Relaxed crystal structures

TaB2 (P6/mmm), relaxed in r2SCAN:
{"group": "P6/mmm", "cell": {"a": 3.09, "c": 3.306}, "sites": [["Ta", "1a", 0, 0, 0], ["B", "2d", "1/3", "2/3", 0.5]]}
